Computed properties of BaHfTa2O8 (P-3m1)

BaHfTa2O8 was built from BaHfV2O8 (P-3m1; itself a constructed crystal) by replacing V by Ta.

How was it computed?
We optimised the atoms and lattice with plane-wave r2SCAN in VASP, keeping the symmetry. For comparison we relaxed it with the hybrid HSE06 (VASP) and PBEsol (VASP).

Computing times, on virtual CPUs of a shared Intel Xeon server
Method | k-points | One run
r2SCAN (VASP) | 5×5×4 | 5.2 min on 1 CPU
PBEsol (VASP) | 5×5×4 | 3.2 min on 1 CPU
SCAN (VASP) | 5×5×4 | 3 min on 4 CPUs
DD-r2SCANH (VASP) | 3×3×2 | 3.2 min on 12 CPUs
HSE06 (VASP) | 3×3×2 | 6 min on 16 CPUs
One run is the wall time to compute the 12-atom cell from scratch, at fixed geometry with those k-points, plus any analysis of its bands, orbitals and charges, which differs between methods. One run of DD-r2SCANH (VASP) leaves out the run for its permittivity. Semilocal runs correct the energies, forces and stresses of HSE06 (VASP) for a coarse k-mesh, and a single run's time leaves them out.

The HSE06 k-mesh is coarse, which can put its gap about 0.05 eV off.

Where are the atoms?
The crystal is trigonal (P-3m1). Its primitive cell in POSCAR format:
BaHfTa2O8
1.0
5.879 0 0
-2.9395 5.0914 0
0 0 7.2198
O Ta Ba Hf
8 2 1 1
Direct
0.3333 0.6667 0.9973
0.6667 0.3333 0.0027
0.1577 0.8423 0.3222
0.8423 0.1577 0.6778
0.1577 0.3153 0.3222
0.8423 0.6847 0.6778
0.6847 0.8423 0.3222
0.3153 0.1577 0.6778
0.3333 0.6667 0.246
0.6667 0.3333 0.754
0 0 0
0 0 0.5

Ba has 6 O at 2.83 Å; Hf has 6 O at 2.06 Å; Ta has 4 O at 1.80 to 1.87 Å.

What is known of its stability?
At 0 K, PBEsol finds it unstable, with imaginary vibration at the zone centre (down to 51i cm⁻¹).

What does the calculation predict?
Property | r2SCAN | HSE06 | PBEsol
Band gap (eV) | 5.11 | 6.21 | 4.54
Formation energy (eV/atom) | −3.301 | −3.168 | −3.074
Volume per atom (Å³) | 18.01 | 18.09 | 17.78
Bulk modulus (GPa) | 66 | n/a | 67
Harmonic-mean electron mass (m_e) | 0.980 | n/a | 0.957
Harmonic-mean hole mass (m_e) | 2.84 | n/a | 2.95

In r2SCAN the gap is indirect; the valence edge is mainly O p; the conduction edge is mainly Ta d and Hf d.